Relaxed surfaces of Zn2VO4 (Imma)

Miller indices refer to the conventional cell with roughly a = 5.9 Å, b = 5.9 Å, c = 8.5 Å. A slab's termination, or an adsorbate's site, needn't be the most stable one. Unless it was free, the lattice is the bulk crystal's, which may come from another functional.

A (110) slab with O added as an adsorbate (33 O, 8 V and 16 Zn atoms), relaxed in r2SCAN with the first 34 atoms held:
57
Lattice="5.9356 0 0 0.0541 11.8712 0 0 0 23.149" pbc="T T F"
O 4.646 2.014 5.777
O 1.454 4.156 5.941
O 1.428 1.52 6.122
Zn 2.93 2.836 6.076
V 0.137 2.848 6.268
O 4.669 4.506 6.369
Zn 1.538 5.428 7.345
Zn 1.424 0.232 7.47
V 4.521 4.481 8.024
O 3.209 3 8.145
O 3.255 9.031 8.052
O 5.932 2.981 8.153
O 5.913 9.052 8.181
O 5.711 11.742 8.239
Zn 4.424 1.451 8.27
O 3.163 5.895 8.27
O 5.879 5.949 8.258
Zn 4.598 7.475 8.253
V 4.546 10.186 8.449
O 3.089 11.738 8.396
Zn 1.635 8.951 9.143
Zn 1.643 2.927 9.319
O 4.463 4.522 10.196
O 1.718 4.644 10.279
Zn 0.093 5.886 10.286
V 3.101 5.9 10.31
O 4.399 7.231 10.295
O 4.401 10.357 10.292
V 2.991 11.841 10.346
O 4.32 1.225 10.376
O 1.691 7.383 10.363
O 1.693 10.51 10.36
Zn 0.063 11.854 10.369
O 1.575 1.347 10.458
Zn 4.381 2.942 11.274
Zn 4.488 8.787 11.511
O 0.167 2.778 12.242
V 1.556 7.591 12.203
O 3.013 5.989 12.273
O 0.185 0.04 12.414
O 2.804 0.045 12.388
O 0.35 6.071 12.386
Zn 1.528 10.331 12.417
O 2.837 2.771 12.463
Zn 1.593 4.491 12.537
O 0.218 8.773 12.463
V 1.383 1.579 12.602
O 2.864 8.717 12.593
Zn 4.443 0.568 13.25
Zn 4.629 5.661 13.217
O 1.294 1.587 14.277
O 1.51 4.077 14.501
O 4.604 1.821 14.627
Zn 3.171 3.119 14.556
O 4.725 4.426 14.613
V 0.03 3.132 14.999
O 0.154 3.05 16.562

A (110) slab with CO added as an adsorbate (1 C, 33 O, 8 V and 16 Zn atoms), relaxed in r2SCAN with the first 34 atoms held:
58
Lattice="5.9356 0 0 0.0541 11.8712 0 0 0 23.149" pbc="T T F"
O 4.646 2.014 5.777
O 1.454 4.156 5.941
O 1.428 1.52 6.122
Zn 2.93 2.836 6.076
V 0.137 2.848 6.268
O 4.669 4.506 6.369
Zn 1.538 5.428 7.345
Zn 1.424 0.232 7.47
V 4.521 4.481 8.024
O 3.209 3 8.145
O 3.255 9.031 8.052
O 5.932 2.981 8.153
O 5.913 9.052 8.181
O 5.711 11.742 8.239
Zn 4.424 1.451 8.27
O 3.163 5.895 8.27
O 5.879 5.949 8.258
Zn 4.598 7.475 8.253
V 4.546 10.186 8.449
O 3.089 11.738 8.396
Zn 1.635 8.951 9.143
Zn 1.643 2.927 9.319
O 4.463 4.522 10.196
O 1.718 4.644 10.279
Zn 0.093 5.886 10.286
V 3.101 5.9 10.31
O 4.399 7.231 10.295
O 4.401 10.357 10.292
V 2.991 11.841 10.346
O 4.32 1.225 10.376
O 1.691 7.383 10.363
O 1.693 10.51 10.36
Zn 0.063 11.854 10.369
O 1.575 1.347 10.458
Zn 4.394 2.956 11.334
Zn 4.457 8.793 11.506
V 1.545 7.521 12.196
O 3.008 6 12.25
Zn 1.62 4.426 12.399
O 0.385 6.015 12.435
Zn 1.49 10.258 12.398
O 0.213 11.791 12.401
O 2.926 11.84 12.387
O 0.107 2.88 12.482
O 2.825 2.862 12.492
O 0.174 8.69 12.499
V 1.515 1.389 12.63
O 2.832 8.695 12.629
Zn 4.497 0.465 13.296
Zn 4.602 5.874 13.341
O 1.376 1.391 14.288
V 5.888 3.06 14.352
Zn 3.104 3.056 14.543
O 4.603 4.376 14.501
C 4.563 7.59 14.611
O 4.588 1.742 14.698
O 1.393 3.911 14.813
O 4.572 8.389 15.399

A (110) slab with CO added as an adsorbate (1 C, 33 O, 8 V and 16 Zn atoms), relaxed in r2SCAN with the first 34 atoms held:
58
Lattice="5.9356 0 0 0.0541 11.8712 0 0 0 23.149" pbc="T T F"
O 4.646 2.014 5.777
O 1.454 4.156 5.941
O 1.428 1.52 6.122
Zn 2.93 2.836 6.076
V 0.137 2.848 6.268
O 4.669 4.506 6.369
Zn 1.538 5.428 7.345
Zn 1.424 0.232 7.47
V 4.521 4.481 8.024
O 3.209 3 8.145
O 3.255 9.031 8.052
O 5.932 2.981 8.153
O 5.913 9.052 8.181
O 5.711 11.742 8.239
Zn 4.424 1.451 8.27
O 3.163 5.895 8.27
O 5.879 5.949 8.258
Zn 4.598 7.475 8.253
V 4.546 10.186 8.449
O 3.089 11.738 8.396
Zn 1.635 8.951 9.143
Zn 1.643 2.927 9.319
O 4.463 4.522 10.196
O 1.718 4.644 10.279
Zn 0.093 5.886 10.286
V 3.101 5.9 10.31
O 4.399 7.231 10.295
O 4.401 10.357 10.292
V 2.991 11.841 10.346
O 4.32 1.225 10.376
O 1.691 7.383 10.363
O 1.693 10.51 10.36
Zn 0.063 11.854 10.369
O 1.575 1.347 10.458
Zn 4.435 2.941 11.346
Zn 4.465 8.787 11.512
V 1.55 7.553 12.205
O 2.999 5.995 12.259
Zn 1.586 4.407 12.387
O 0.377 6.011 12.408
Zn 1.501 10.264 12.398
O 0.226 11.801 12.403
O 2.911 11.847 12.383
O 2.832 2.864 12.473
O 0.187 8.698 12.476
V 1.5 1.403 12.646
O 0.1 2.888 12.55
O 2.844 8.704 12.605
Zn 4.615 5.632 13.167
Zn 4.493 0.442 13.264
O 1.407 1.401 14.315
Zn 3.168 3.035 14.48
V 0.016 3.051 14.523
O 4.652 4.377 14.554
O 4.591 1.693 14.667
O 1.482 3.95 14.732
C 5.917 2.725 16.66
O 5.93 2.408 17.742

A (110) slab (32 O, 8 V and 16 Zn atoms), relaxed in r2SCAN with the first 34 atoms held:
56
Lattice="5.9356 0 0 0.0541 11.8712 0 0 0 23.149" pbc="T T F"
O 4.646 2.014 5.777
O 1.454 4.156 5.941
O 1.428 1.52 6.122
Zn 2.93 2.836 6.076
V 0.137 2.848 6.268
O 4.669 4.506 6.369
Zn 1.538 5.428 7.345
Zn 1.424 0.232 7.47
V 4.521 4.481 8.024
O 3.209 3 8.145
O 3.255 9.031 8.052
O 5.932 2.981 8.153
O 5.913 9.052 8.181
O 5.711 11.742 8.239
Zn 4.424 1.451 8.27
O 3.163 5.895 8.27
O 5.879 5.949 8.258
Zn 4.598 7.475 8.253
V 4.546 10.186 8.449
O 3.089 11.738 8.396
Zn 1.635 8.951 9.143
Zn 1.643 2.927 9.319
O 4.463 4.522 10.196
O 1.718 4.644 10.279
Zn 0.093 5.886 10.286
V 3.101 5.9 10.31
O 4.399 7.231 10.295
O 4.401 10.357 10.292
V 2.991 11.841 10.346
O 4.32 1.225 10.376
O 1.691 7.383 10.363
O 1.693 10.51 10.36
Zn 0.063 11.854 10.369
O 1.575 1.347 10.458
Zn 4.396 2.943 11.333
Zn 4.459 8.791 11.513
V 1.546 7.558 12.206
O 3.001 6.009 12.26
Zn 1.612 4.422 12.383
O 0.38 6.005 12.418
Zn 1.491 10.27 12.402
O 0.213 11.798 12.398
O 2.928 11.849 12.386
O 0.106 2.894 12.498
O 2.83 2.874 12.505
O 0.179 8.694 12.476
V 1.518 1.394 12.632
O 2.836 8.715 12.6
Zn 4.612 5.655 13.192
Zn 4.499 0.45 13.307
O 1.371 1.377 14.286
V 5.9 3.034 14.383
O 4.61 4.363 14.537
Zn 3.107 3.047 14.575
O 4.584 1.727 14.708
O 1.393 3.874 14.865
